Relaxed point defects in KScSSe (R3m)

Each is one defect in a periodic cell, named by the atoms that it adds and removes. Nearby atoms may have rearranged, and its site needn't be the most stable one. Unless it was free, the lattice is the bulk crystal's, which may come from another functional.

Se in place of one K atom (K11S12Sc12Se13, charge +1), relaxed in r2SCAN:
48
Lattice="-7.8188 2.2571 -7.4102 -1.9547 -7.8998 -7.4102 -9.7735 1.1285 7.4102" pbc="T T T"
Se -11.64 -4.707 -12.509
Sc -9.765 -3.337 -10.851
S -5.927 -5.606 -9.711
S -9.773 -5.668 -9.607
S -11.727 -2.281 -9.615
S -7.799 -2.267 -9.628
K -15.674 -4.597 -7.453
K -11.733 -4.511 -7.4
K -7.816 -4.501 -7.416
K -13.666 -1.152 -7.373
K -9.699 -1.011 -7.397
K -5.953 -0.999 -7.391
Se -1.974 -7.067 -6.585
Se -7.758 -6.746 -5.117
Se -17.691 -3.579 -5.127
Se -13.752 -3.385 -5.097
Se -9.778 -3.39 -5.11
Se -5.857 -3.403 -5.084
Se -11.709 -0.02 -5.081
Se -7.827 -0.082 -4.987
Sc -13.696 -5.667 -3.584
Sc -9.827 -5.665 -3.587
Sc -11.722 -2.298 -3.6
Sc -3.868 -2.266 -3.561
Sc -13.665 1.175 -3.607
Sc -5.985 -5.535 -3.496
Sc -7.833 -2.311 -3.549
Sc -15.496 -2.139 -3.471
Sc -9.758 0.948 -3.467
Sc -5.898 0.953 -3.48
S -11.749 -4.524 -2.297
S -15.623 2.265 -2.268
S -11.669 2.294 -2.288
S -7.843 -4.544 -2.172
S -9.788 -1.217 -2.151
S -5.855 -1.207 -2.158
S -13.664 -1.089 -2.179
S -1.946 -1.12 -2.241
K -13.679 -3.402 -0.03
K -9.807 -3.442 0.008
K -11.738 -0.015 0.026
K -7.801 -0.024 0.033
K -3.847 -0.02 -0.047
Se -11.724 -2.321 2.345
Se -7.817 -2.283 2.32
Se -13.706 1.085 2.327
Se -9.781 1.114 2.282
Sc -9.769 -1.096 3.852

Se in place of one K atom (K11S12Sc12Se13, charge +3), loosely relaxed in r2SCAN:
48
Lattice="-7.8188 2.2571 -7.4102 -1.9547 -7.8998 -7.4102 -9.7735 1.1285 7.4102" pbc="T T T"
Se -9.788 -5.649 -13.743
Sc -9.773 -3.265 -10.849
S -9.782 -5.651 -9.742
S -5.882 -5.592 -9.657
S -11.769 -2.294 -9.653
S -7.781 -2.297 -9.654
K -9.797 -1.117 -7.481
K -15.65 -4.602 -7.424
K -11.705 -4.505 -7.382
K -7.846 -4.529 -7.42
K -13.657 -1.114 -7.348
Se -3.796 -6.839 -5.259
Se -17.745 -3.477 -5.256
Se -7.822 0.134 -5.26
Se -7.76 -6.74 -5.084
Se -13.734 -3.376 -5.081
Se -9.718 -3.35 -5.085
Se -5.904 -3.41 -5.062
Se -11.687 0.022 -5.082
Sc -13.66 -5.659 -3.55
Sc -11.691 -2.295 -3.602
Sc -3.886 -2.24 -3.58
Sc -13.696 1.178 -3.602
Sc -9.864 -5.692 -3.55
Sc -6.042 -5.564 -3.433
Sc -7.839 -2.456 -3.434
Sc -15.404 -2.123 -3.431
Sc -9.882 1.066 -3.439
Sc -5.758 1.062 -3.442
S -11.73 -4.522 -2.226
S -13.582 -1.07 -2.176
S -9.736 -1.137 -2.23
S -5.919 -1.15 -2.241
S -1.957 -1.132 -2.223
S -15.644 2.261 -2.229
S -11.715 2.292 -2.228
S -7.874 -4.549 -2.103
K -3.912 -0.027 -0.074
K -13.666 -3.367 -0.046
K -9.851 -3.358 -0.011
K -15.613 0.012 -0.045
K -7.796 0.009 0.028
K -11.698 0.013 0.052
Se -11.745 -2.285 2.338
Se -7.832 -2.307 2.33
Se -13.71 1.129 2.334
Se -9.77 1.13 2.307
Sc -9.775 -1.102 3.859

Se in place of one K atom (K11S12Sc12Se13, charge -1), relaxed in r2SCAN:
48
Lattice="-7.8188 2.2571 -7.4102 -1.9547 -7.8998 -7.4102 -9.7735 1.1285 7.4102" pbc="T T T"
Sc -9.771 -3.375 -10.886
S -5.795 -5.627 -9.561
S -11.755 -2.202 -9.583
S -7.805 -2.22 -9.588
S -9.785 -5.611 -9.484
K -3.795 -4.682 -7.377
K -15.997 -4.529 -7.381
K -11.786 -4.46 -7.378
K -7.775 -4.499 -7.389
K -9.787 -1.113 -7.432
Se -7.797 1.181 -7.037
Se -7.755 -6.774 -5.139
Se -13.727 -3.367 -5.115
Se -9.741 -3.354 -5.114
Se -5.866 -3.377 -5.096
Se -11.7 0.015 -5.06
Se -3.91 -6.75 -4.917
Se -17.604 -3.358 -4.934
Se -7.832 0.182 -4.904
Sc -9.775 -5.672 -3.627
Sc -13.658 -5.645 -3.607
Sc -11.737 -2.272 -3.579
Sc -3.904 -2.228 -3.586
Sc -13.7 1.126 -3.601
Sc -5.866 -5.624 -3.533
Sc -7.81 -2.325 -3.537
Sc -15.643 -2.235 -3.533
Sc -9.865 1.204 -3.415
Sc -5.793 1.213 -3.433
S -1.969 -1.118 -2.356
S -15.618 2.262 -2.37
S -11.707 -4.522 -2.299
S -7.847 -4.505 -2.204
S -13.654 -1.138 -2.203
S -9.754 -1.142 -2.197
S -5.866 -1.107 -2.204
S -11.817 2.293 -2.126
K -9.862 -3.542 0.024
K -5.873 -3.355 0.015
K -15.593 -0.015 -0.027
K -11.755 -0.015 0.028
K -7.785 -0.029 0.017
K -3.566 -0.044 0.035
Se -11.739 -2.281 2.321
Se -7.837 -2.286 2.292
Se -9.769 1.136 2.25
Se -13.73 1.174 2.328
Sc -9.781 -1.12 3.833

Se in place of one K atom (K11S12Sc12Se13, charge -3), loosely relaxed in r2SCAN:
48
Lattice="-7.8188 2.2571 -7.4102 -1.9547 -7.8998 -7.4102 -9.7735 1.1285 7.4102" pbc="T T T"
Se -11.677 -4.529 -12.358
Sc -9.769 -3.34 -10.903
S -5.853 -5.624 -9.574
S -11.762 -2.24 -9.562
S -9.779 -5.641 -9.489
S -7.818 -2.274 -9.525
Se -7.785 1.341 -7.916
K -3.794 -4.685 -7.375
K -15.951 -4.496 -7.366
K -11.772 -4.504 -7.351
K -7.802 -4.509 -7.403
K -5.895 -1.051 -7.391
K -9.718 -1.013 -7.398
Se -7.692 -6.759 -5.203
Se -13.75 -3.36 -5.123
Se -5.915 -3.413 -5.121
Se -9.749 -3.348 -5.115
Se -11.637 -0.033 -5.095
Se -17.64 -3.386 -4.949
Se -7.824 -0.014 -4.881
Sc -13.614 1.076 -3.663
Sc -13.743 -5.634 -3.604
Sc -9.705 -5.644 -3.628
Sc -11.74 -2.291 -3.565
Sc -3.969 -2.289 -3.648
Sc -5.837 -5.674 -3.537
Sc -15.684 -2.221 -3.531
Sc -7.809 -2.245 -3.499
Sc -9.747 1.114 -3.465
Sc -5.894 1.118 -3.482
S -2.311 -1.043 -2.407
S -15.259 2.346 -2.438
S -11.713 -4.489 -2.324
S -7.804 -4.519 -2.18
S -13.657 -1.154 -2.188
S -9.811 -1.183 -2.116
S -5.869 -1.143 -2.13
S -11.721 2.238 -2.148
K -9.884 -3.573 0.048
K -5.884 -3.351 0.052
K -11.757 -0.017 0.071
K -7.82 -0.044 0.077
K -3.591 -0.012 0.056
Se -13.769 1.181 2.267
Se -11.708 -2.259 2.394
Se -7.876 -2.26 2.384
Se -9.777 1.107 2.384
Sc -9.764 -0.862 4.425

Se in place of one K atom (K11S12Sc12Se13, charge +2, atomic moments summing to 0.7 μB), loosely relaxed in r2SCAN:
48
Lattice="-7.8188 2.2571 -7.4102 -1.9547 -7.8998 -7.4102 -9.7735 1.1285 7.4102" pbc="T T T"
Se -9.732 -5.621 -13.341
Sc -9.771 -3.288 -10.881
S -9.775 -5.646 -9.727
S -5.866 -5.629 -9.631
S -11.741 -2.263 -9.636
S -7.809 -2.267 -9.629
K -15.69 -4.582 -7.462
K -9.792 -1.062 -7.486
K -11.713 -4.497 -7.4
K -7.828 -4.518 -7.417
K -13.672 -1.127 -7.37
Se -3.984 -6.773 -5.171
Se -17.52 -3.346 -5.183
Se -7.858 -0.065 -5.172
Se -7.759 -6.756 -5.105
Se -13.734 -3.38 -5.095
Se -5.88 -3.397 -5.072
Se -9.732 -3.342 -5.104
Se -11.716 0.006 -5.086
Sc -13.663 -5.658 -3.576
Sc -9.833 -5.679 -3.581
Sc -11.712 -2.298 -3.6
Sc -3.877 -2.237 -3.589
Sc -13.707 1.164 -3.599
Sc -5.974 -5.577 -3.472
Sc -7.816 -2.388 -3.474
Sc -15.486 -2.167 -3.452
Sc -9.885 1.064 -3.47
Sc -5.777 1.077 -3.47
S -11.728 -4.525 -2.27
S -1.951 -1.126 -2.266
S -15.646 2.26 -2.27
S -7.848 -4.532 -2.153
S -13.635 -1.101 -2.19
S -9.765 -1.14 -2.212
S -5.877 -1.14 -2.223
S -11.731 2.269 -2.209
K -13.635 -3.417 -0.051
K -3.863 -0.046 -0.074
K -15.641 0.051 -0.053
K -9.857 -3.396 -0.049
K -11.729 -0.005 0.032
K -7.796 0.001 0.011
Se -11.742 -2.297 2.315
Se -7.837 -2.301 2.315
Se -13.723 1.137 2.312
Se -9.766 1.131 2.279
Sc -9.777 -1.104 3.837

Se in place of one K atom (K11S12Sc12Se13, charge -2, atomic moments summing to 0.7 μB), relaxed in r2SCAN:
48
Lattice="-7.8188 2.2571 -7.4102 -1.9547 -7.8998 -7.4102 -9.7735 1.1285 7.4102" pbc="T T T"
Sc -9.77 -3.366 -10.921
S -5.861 -5.625 -9.568
S -11.755 -2.255 -9.569
S -9.775 -5.646 -9.513
S -7.822 -2.285 -9.543
K -3.808 -4.64 -7.362
K -7.818 -4.516 -7.389
K -13.698 -1.103 -7.353
K -5.902 -1.074 -7.371
K -9.689 -1.01 -7.395
K -15.793 -4.484 -7.345
K -11.749 -4.505 -7.35
Se -7.76 -6.767 -5.14
Se -13.73 -3.375 -5.092
Se -9.757 -3.354 -5.098
Se -5.913 -3.422 -5.102
Se -11.648 -0.019 -5.1
Se -3.873 -6.791 -4.994
Se -17.63 -3.404 -4.987
Se -7.819 -0.012 -4.935
Sc -9.727 -5.613 -3.575
Sc -11.737 -2.266 -3.557
Sc -3.983 -2.298 -3.618
Sc -13.608 1.059 -3.629
Sc -5.846 -5.685 -3.533
Sc -13.728 -5.628 -3.549
Sc -15.683 -2.237 -3.532
Sc -7.818 -2.24 -3.502
Sc -9.744 1.126 -3.49
Sc -5.892 1.117 -3.496
S -11.718 -4.454 -2.294
S -2.303 -1.085 -2.3
S -15.276 2.318 -2.338
S -7.805 -4.509 -2.17
S -13.667 -1.144 -2.182
S -11.703 2.234 -2.151
S -9.802 -1.161 -2.132
S -5.893 -1.141 -2.134
Se -17.481 2.505 -0.802
K -9.867 -3.537 0.056
K -11.745 -0.016 0.072
K -7.842 -0.033 0.075
K -3.769 0.023 0.065
Se -13.738 1.16 2.304
Se -11.701 -2.245 2.41
Se -7.877 -2.247 2.393
Se -9.778 1.12 2.408
Sc -9.774 -0.943 4.245

Se in place of one Sc atom (K12S12Sc11Se13, charge -1), loosely relaxed in r2SCAN:
48
Lattice="-7.8188 2.2571 -7.4102 -1.9547 -7.8998 -7.4102 -9.7735 1.1285 7.4102" pbc="T T T"
Sc -9.762 -3.391 -10.971
S -9.776 -5.643 -9.592
S -5.982 -5.622 -9.585
S -11.7 -2.264 -9.623
S -7.815 -2.268 -9.584
K -15.636 -4.517 -7.449
K -11.759 -4.49 -7.395
K -9.749 -1.181 -7.398
K -13.666 -1.114 -7.397
K -5.871 -1.1 -7.378
K -7.872 -4.554 -7.312
K -4.138 -4.415 -7.247
Se -7.407 -6.982 -5.311
Se -3.794 -6.801 -5.081
Se -17.579 -3.397 -5.089
Se -13.724 -3.364 -5.063
Se -11.667 -0.123 -5.055
Se -7.828 -0.038 -5.076
Se -5.905 -3.343 -5.034
Se -9.842 -3.446 -4.93
Se -9.831 -5.589 -3.676
Sc -13.639 1.169 -3.656
Sc -5.845 -5.713 -3.634
Sc -3.885 -2.258 -3.557
Sc -5.88 1.13 -3.557
Sc -7.801 -2.28 -3.462
Sc -15.668 -2.233 -3.55
Sc -9.755 1.087 -3.542
Sc -13.739 -5.537 -3.432
Sc -11.858 -2.269 -3.397
S -7.735 -4.533 -2.228
S -1.908 -1.167 -2.221
S -5.835 -1.119 -2.178
S -13.748 -1.041 -2.187
S -15.597 2.182 -2.244
S -11.692 2.231 -2.201
S -9.757 -1.123 -2.127
S -12.199 -4.277 -1.94
K -11.653 -6.726 -0.082
K -9.822 -3.472 -0.069
K -3.681 -0.109 -0.073
K -11.709 0.004 0.027
K -7.765 0.038 0.073
Se -7.838 -2.272 2.28
Se -11.702 -2.237 2.322
Se -13.658 1.145 2.347
Se -9.743 1.236 2.445
Sc -9.71 -1.138 3.877

Se in place of one Sc atom (K12S12Sc11Se13, charge -3), relaxed in r2SCAN:
48
Lattice="-7.8188 2.2571 -7.4102 -1.9547 -7.8998 -7.4102 -9.7735 1.1285 7.4102" pbc="T T T"
Sc -9.751 -3.342 -10.949
S -9.755 -5.632 -9.596
S -5.858 -5.61 -9.63
S -7.79 -2.265 -9.627
S -11.667 -2.242 -9.596
K -15.725 -4.469 -7.5
K -11.705 -4.508 -7.377
K -9.694 -1.124 -7.416
K -13.543 -1.046 -7.356
K -7.86 -4.542 -7.349
K -4.041 -4.448 -7.312
K -5.877 -1.277 -7.305
K -7.981 2.17 -7.191
Se -13.691 -3.392 -5.165
Se -7.747 -6.796 -5.102
Se -17.598 -3.388 -5.085
Se -9.759 -3.313 -5.102
Se -11.625 0.057 -5.14
Se -3.9 -6.73 -5.018
Se -5.871 -3.388 -5.044
Se -7.778 -0.009 -5.019
Sc -11.685 -2.241 -3.67
Sc -13.636 1.154 -3.68
Sc -13.492 -5.667 -3.59
Sc -15.628 -2.247 -3.607
Sc -5.955 -5.633 -3.519
Sc -7.86 -2.338 -3.519
Sc -3.897 -2.247 -3.548
Sc -9.744 1.144 -3.531
Sc -5.816 1.129 -3.537
S -13.675 -1.123 -2.351
Se -10.544 -6.123 -2.294
S -9.769 -1.105 -2.187
S -5.824 -1.081 -2.186
S -1.983 -1.142 -2.195
S -11.702 2.25 -2.19
S -7.538 -4.35 -2.065
S -12.04 -4.179 -2.098
S -15.485 1.803 -2.093
K -9.784 -3.487 -0.092
K -11.875 -0.081 -0.098
K -7.806 0.015 0.033
K -3.868 0.066 -0.007
Se -9.963 1.022 2.067
Se -7.83 -2.258 2.244
Se -11.721 -2.262 2.335
Se -13.689 1.14 2.332
Sc -9.696 -0.94 3.828

Se in place of one Sc atom (K12S12Sc11Se13, charge -2, atomic moments summing to 0.7 μB), relaxed in r2SCAN:
48
Lattice="-7.8188 2.2571 -7.4102 -1.9547 -7.8998 -7.4102 -9.7735 1.1285 7.4102" pbc="T T T"
Sc -9.768 -3.384 -10.958
S -9.771 -5.638 -9.584
S -5.875 -5.626 -9.633
S -7.811 -2.27 -9.632
S -11.671 -2.246 -9.604
K -15.68 -4.473 -7.456
K -9.719 -1.109 -7.41
K -11.708 -4.521 -7.347
K -7.864 -4.542 -7.339
K -4.03 -4.471 -7.349
K -5.891 -1.25 -7.341
K -13.539 -1.046 -7.348
K -7.898 2.221 -7.306
Se -7.737 -6.806 -5.096
Se -17.595 -3.385 -5.083
Se -13.701 -3.381 -5.142
Se -5.863 -3.383 -5.065
Se -9.762 -3.303 -5.094
Se -11.66 0.035 -5.096
Se -7.802 0.014 -5.051
Se -3.891 -6.761 -5.049
Sc -13.68 -5.676 -3.655
Sc -13.647 1.169 -3.651
Sc -11.672 -2.259 -3.636
Sc -15.628 -2.248 -3.587
Sc -5.924 -5.642 -3.543
Sc -7.853 -2.309 -3.543
Sc -3.922 -2.26 -3.546
Sc -9.753 1.14 -3.534
Sc -5.862 1.137 -3.548
Se -10.132 -5.894 -2.292
S -13.679 -1.12 -2.277
S -9.772 -1.114 -2.178
S -5.828 -1.082 -2.194
S -1.95 -1.129 -2.223
S -11.717 2.251 -2.183
S -12.022 -4.336 -2.124
S -7.508 -4.334 -2.079
S -15.63 1.912 -2.128
K -9.764 -3.451 -0.054
K -11.809 -0.041 -0.042
K -3.865 0.035 -0.004
K -7.814 0.024 0.064
Se -9.919 1.043 2.235
Se -11.763 -2.3 2.298
Se -7.827 -2.278 2.262
Se -13.737 1.125 2.303
Sc -9.811 -1.112 3.743

K in place of one S atom (K13S11Sc12Se12, charge +3), loosely relaxed in r2SCAN:
48
Lattice="-7.8188 2.2571 -7.4102 -1.9547 -7.8998 -7.4102 -9.7735 1.1285 7.4102" pbc="T T T"
K -9.755 -5.621 -14.768
Se -11.627 -4.545 -12.333
Sc -9.751 -2.937 -11.227
S -5.952 -5.693 -9.573
S -11.633 -2.271 -9.608
S -7.919 -2.284 -9.58
K -9.821 -5.59 -9.514
K -15.667 -4.472 -7.4
K -3.917 -4.534 -7.376
K -9.737 -1.069 -7.364
K -5.903 -1.102 -7.369
K -11.935 -4.359 -7.19
K -7.63 -4.397 -7.181
Se -11.945 -0.114 -5.199
Se -7.797 -6.773 -5.073
Se -9.775 -3.344 -5.07
Se -13.773 -3.376 -4.989
Se -5.79 -3.327 -5.002
Se -17.676 -3.417 -4.918
Se -7.811 0.13 -4.912
Sc -10.162 0.916 -3.831
Sc -5.496 0.953 -3.794
Sc -9.73 -5.605 -3.561
Sc -13.596 -5.631 -3.503
Sc -5.852 -5.63 -3.545
Sc -15.679 -2.267 -3.452
Sc -11.802 -2.315 -3.508
Sc -7.813 -2.231 -3.542
Sc -3.881 -2.228 -3.471
Sc -13.779 1.116 -3.515
S -11.71 -4.504 -2.167
S -7.808 -4.491 -2.205
S -1.921 -1.092 -2.165
S -9.772 -1.044 -2.233
S -5.832 -1.029 -2.194
S -11.653 2.244 -2.232
S -15.632 2.284 -2.17
S -13.714 -1.126 -2.148
K -5.944 -3.419 -0.052
K -11.674 0.059 -0.111
K -9.764 -3.403 0.009
K -3.853 0.023 0.05
K -7.799 -0.227 0.205
Se -11.705 -2.017 2.213
Se -13.493 1.06 2.231
Se -9.727 1.172 2.332
Se -7.868 -2.312 2.421
Sc -9.738 -1.032 3.904

K in place of one Se atom (K13S12Sc12Se11, charge +3), relaxed in r2SCAN:
48
Lattice="-7.8188 2.2571 -7.4102 -1.9547 -7.8998 -7.4102 -9.7735 1.1285 7.4102" pbc="T T T"
Sc -10.091 -3.217 -10.673
S -9.683 -5.592 -9.702
S -5.966 -5.59 -9.708
S -7.824 -2.372 -9.707
S -11.887 -2.182 -9.484
K -15.477 -4.625 -7.564
K -7.829 -4.525 -7.386
K -3.939 -4.531 -7.38
K -5.888 -1.153 -7.381
K -9.733 -1.114 -7.357
K -11.741 -4.539 -7.344
K -13.725 -1.159 -7.273
Se -7.83 -6.779 -5.088
Se -3.778 -6.718 -5.061
K -17.57 -3.379 -5.099
Se -9.784 -3.395 -5.091
Se -5.878 -3.395 -5.083
Se -11.701 0.015 -5.092
Se -7.704 0.086 -5.062
Se -13.798 -3.361 -5.026
Se -15.672 -0.112 -5.026
Sc -13.702 -5.641 -3.552
Sc -5.94 -5.636 -3.577
Sc -7.851 -2.325 -3.579
Sc -3.93 -2.27 -3.589
Sc -11.648 -2.234 -3.578
Sc -9.739 1.146 -3.597
Sc -13.62 1.184 -3.574
Sc -9.81 -5.665 -3.539
Sc -15.31 -2.067 -3.255
Sc -5.876 0.766 -3.26
S -9.735 -1.079 -2.252
S -11.664 2.265 -2.253
S -11.748 -4.503 -2.194
S -7.854 -4.533 -2.186
S -2.011 -1.162 -2.246
S -15.638 2.233 -2.194
S -5.878 -1.308 -2.072
S -13.508 -1.031 -2.071
K -9.791 -3.193 -0.153
K -0.154 -0.089 -0.162
K -11.679 0.03 0.097
K -7.845 0 0.069
K -3.874 0.025 0.054
Se -11.723 -2.372 2.364
Se -9.794 1.116 2.359
Se -13.779 1.19 2.364
Sc -9.782 -1.147 3.859

K in place of one Sc atom (K13S12Sc11Se12, charge -2), relaxed in r2SCAN:
48
Lattice="-7.8188 2.2571 -7.4102 -1.9547 -7.8998 -7.4102 -9.7735 1.1285 7.4102" pbc="T T T"
Sc -9.767 -3.391 -10.962
S -9.773 -5.646 -9.579
S -5.909 -5.629 -9.614
S -11.666 -2.251 -9.597
S -7.828 -2.307 -9.613
K -15.65 -4.517 -7.437
K -9.725 -1.038 -7.428
K -11.706 -4.513 -7.342
K -7.859 -4.543 -7.341
K -4.034 -4.491 -7.338
K -5.903 -1.254 -7.336
K -13.544 -1.049 -7.332
Se -7.604 -6.873 -5.162
Se -9.752 -3.157 -5.16
Se -3.864 -6.785 -5.055
Se -17.586 -3.385 -5.106
Se -13.7 -3.381 -5.111
Se -7.806 0.044 -5.054
Se -5.869 -3.392 -5.041
Se -11.697 0.016 -5.034
Sc -13.67 -5.632 -3.574
Sc -15.653 -2.268 -3.566
Sc -11.726 -2.277 -3.555
Sc -3.908 -2.253 -3.553
Sc -13.697 1.138 -3.555
Sc -5.862 1.135 -3.551
K -9.771 -5.648 -3.484
Sc -5.876 -5.646 -3.518
Sc -7.826 -2.268 -3.52
Sc -9.767 1.132 -3.525
S -13.709 -1.146 -2.234
S -9.766 -1.118 -2.154
S -5.829 -1.079 -2.184
S -1.949 -1.129 -2.217
S -11.713 2.253 -2.153
S -12.003 -4.376 -2.079
S -15.654 1.944 -2.076
S -7.548 -4.36 -2.046
K -11.697 -6.753 -0.032
K -9.78 -3.397 -0.025
K -11.837 -0.066 -0.032
K -3.803 -0.009 -0.019
K -7.806 0.016 0.071
Se -9.977 1.009 2.223
Se -11.755 -2.297 2.328
Se -7.82 -2.278 2.298
Se -13.728 1.126 2.324
Sc -9.752 -1.128 3.837

Sc in place of one S atom (K12S11Sc13Se12, charge +1, atomic moments summing to 1.5 μB), loosely relaxed in r2SCAN:
48
Lattice="-7.8188 2.2571 -7.4102 -1.9547 -7.8998 -7.4102 -9.7735 1.1285 7.4102" pbc="T T T"
Se -11.591 -4.582 -12.376
Sc -9.493 -3.082 -11.202
Sc -11.192 -4.817 -9.756
S -11.621 -2.306 -9.632
S -7.76 -2.187 -9.578
S -5.886 -5.651 -9.538
K -15.598 -4.528 -7.382
K -7.855 -4.514 -7.393
K -3.887 -4.542 -7.355
K -9.717 -1.167 -7.39
K -7.757 2.225 -7.355
K -11.859 -4.381 -6.928
Se -11.854 -0.132 -5.179
Se -7.8 -6.789 -5.078
Se -17.496 -3.408 -5.06
Se -5.824 -3.386 -5.076
Se -7.717 -0.064 -5.077
Se -9.733 -3.388 -5.01
Se -13.754 -3.373 -4.947
Sc -9.867 0.743 -3.807
Sc -5.911 -5.61 -3.589
Sc -13.678 1.112 -3.568
Sc -13.691 -5.664 -3.457
Sc -9.738 -5.649 -3.521
Sc -11.749 -2.33 -3.479
Sc -7.765 -2.291 -3.534
Sc -15.618 -2.224 -3.473
Sc -3.874 -2.245 -3.533
Sc -5.78 1.088 -3.55
S -7.779 -4.542 -2.173
S -9.753 -1.204 -2.194
S -5.824 -1.123 -2.177
S -11.626 2.222 -2.229
S -15.577 2.263 -2.164
S -11.706 -4.543 -2.142
S -13.646 -1.12 -2.148
S -1.925 -1.139 -2.146
K -9.728 -3.399 0.028
K -5.927 -3.413 -0.012
K -15.559 -0.006 0.036
K -7.817 0.03 0.004
K -11.647 0.074 -0.026
K -3.867 -0.002 0.057
Se -11.688 -2.062 2.238
Se -7.808 -2.249 2.356
Se -13.64 1.152 2.358
Se -9.746 1.152 2.402
Sc -9.695 -1.056 3.892

Sc in place of one S atom (K12S11Sc13Se12, charge +3, atomic moments summing to 1.2 μB), loosely relaxed in r2SCAN:
48
Lattice="-7.8188 2.2571 -7.4102 -1.9547 -7.8998 -7.4102 -9.7735 1.1285 7.4102" pbc="T T T"
Se -8.034 -4.571 -12.135
Sc -9.399 -2.66 -11.029
Sc -10.63 -5.144 -10.689
S -11.518 -2.499 -9.71
S -5.81 -5.659 -9.502
S -7.647 -2.055 -9.474
K -13.739 -1.275 -7.468
K -15.621 -4.529 -7.369
K -7.795 -4.516 -7.375
K -7.799 2.202 -7.362
K -9.709 -1.097 -7.329
K -5.828 -1.032 -7.275
K -11.736 -4.424 -7.219
Se -3.983 -6.677 -5.345
Se -11.962 -0.236 -5.217
Se -7.817 -6.815 -5.094
Se -5.855 -3.324 -5.056
Se -13.789 -3.45 -5.017
Se -9.73 -3.366 -5.04
Se -7.887 0.208 -4.73
Sc -5.854 -5.648 -3.704
Sc -9.717 -5.636 -3.555
Sc -3.882 -2.231 -3.553
Sc -10.213 0.438 -3.617
Sc -13.762 1.08 -3.63
Sc -13.644 -5.68 -3.467
Sc -11.826 -2.482 -3.514
Sc -7.796 -2.346 -3.464
Sc -15.589 -2.248 -3.422
Sc -5.651 1.011 -3.388
S -11.353 2.254 -2.311
S -7.746 -4.596 -2.215
S -1.93 -1.165 -2.172
S -13.656 -1.09 -2.182
S -15.526 2.292 -2.17
S -11.716 -4.604 -2.149
S -9.859 -1.406 -2.078
S -5.81 -1.216 -2.14
K -13.629 -3.248 0.003
K -3.938 -0.09 0.022
K -7.852 -0.047 0.01
K -11.695 0.166 -0.043
K -9.777 -3.588 0.098
Se -11.643 -1.934 2.195
Se -7.855 -2.306 2.347
Se -9.724 1.201 2.345
Se -13.668 1.154 2.387
Sc -9.642 -0.926 3.89

Sc in place of one S atom (K12S11Sc13Se12, charge +5), loosely relaxed in r2SCAN:
48
Lattice="-7.8188 2.2571 -7.4102 -1.9547 -7.8998 -7.4102 -9.7735 1.1285 7.4102" pbc="T T T"
Se -8.187 -4.56 -11.9
Sc -10.795 -4.966 -10.979
Sc -9.191 -2.422 -10.967
S -11.38 -2.593 -9.855
S -5.832 -5.676 -9.458
S -7.552 -1.962 -9.345
K -15.574 -4.533 -7.385
K -13.804 -1.256 -7.44
K -7.805 2.179 -7.355
K -7.745 -4.482 -7.296
K -9.695 -1.056 -7.288
K -11.75 -4.28 -7.172
Se -4.153 -6.64 -5.533
Se -12.009 -0.274 -5.201
Se -7.845 -6.857 -5.09
Se -13.851 -3.444 -4.971
Se -9.719 -3.325 -5.018
Se -5.85 -3.301 -5.033
Se -7.942 0.358 -4.53
Sc -5.919 -5.628 -3.764
Sc -13.875 1.011 -3.689
Sc -9.709 -5.615 -3.551
Sc -3.847 -2.219 -3.587
Sc -10.284 0.269 -3.553
Sc -11.857 -2.536 -3.493
Sc -13.635 -5.669 -3.435
Sc -7.808 -2.381 -3.415
Sc -5.529 0.941 -3.411
Sc -15.566 -2.244 -3.318
S -11.012 2.28 -2.328
S -7.721 -4.62 -2.205
S -5.82 -1.221 -2.162
S -1.937 -1.17 -2.164
S -13.635 -1.058 -2.17
S -15.49 2.322 -2.162
S -11.722 -4.631 -2.128
S -9.886 -1.502 -2.005
K -11.682 0.241 -0.069
K -13.586 -3.167 0.001
K -4.021 -0.188 -0.006
K -9.823 -3.684 0.138
K -7.911 -0.122 0.058
K -15.533 0.143 0.189
Se -11.616 -1.834 2.176
Se -9.721 1.264 2.338
Se -7.96 -2.362 2.377
Se -13.619 1.162 2.366
Sc -9.623 -0.797 3.927

Sc in place of one S atom (K12S11Sc13Se12, charge -1), loosely relaxed in r2SCAN:
48
Lattice="-7.8188 2.2571 -7.4102 -1.9547 -7.8998 -7.4102 -9.7735 1.1285 7.4102" pbc="T T T"
Se -11.577 -4.594 -12.33
Sc -9.545 -3.053 -11.203
Sc -11.208 -4.816 -9.675
S -11.598 -2.316 -9.649
S -7.753 -2.17 -9.582
S -5.871 -5.656 -9.542
K -15.599 -4.534 -7.382
K -7.83 -4.503 -7.409
K -9.71 -1.167 -7.409
K -7.766 2.23 -7.351
K -3.89 -4.552 -7.35
K -11.863 -4.365 -6.922
Se -11.844 -0.151 -5.215
Se -7.815 -6.774 -5.106
Se -17.517 -3.404 -5.053
Se -5.841 -3.39 -5.091
Se -7.735 -0.068 -5.08
Se -13.758 -3.368 -4.954
Se -9.729 -3.393 -5.027
Sc -9.901 0.754 -3.791
Sc -5.906 -5.618 -3.569
Sc -13.626 1.135 -3.567
Sc -13.694 -5.679 -3.469
Sc -9.723 -5.659 -3.517
Sc -11.749 -2.317 -3.478
Sc -7.752 -2.293 -3.539
Sc -3.87 -2.283 -3.545
Sc -15.621 -2.197 -3.493
Sc -5.809 1.086 -3.516
S -11.609 2.199 -2.256
S -7.781 -4.55 -2.151
S -9.753 -1.212 -2.182
S -11.704 -4.536 -2.126
S -13.657 -1.132 -2.126
S -5.82 -1.136 -2.147
S -1.918 -1.124 -2.136
S -15.576 2.263 -2.14
K -9.724 -3.403 0.027
K -5.924 -3.413 -0.025
K -15.563 -0.005 0.038
K -7.811 0.009 -0.007
K -11.654 0.08 -0.041
K -3.864 0.002 0.059
Se -11.668 -2.058 2.203
Se -7.808 -2.245 2.339
Se -13.656 1.164 2.348
Se -9.741 1.157 2.383
Sc -9.693 -1.05 3.89
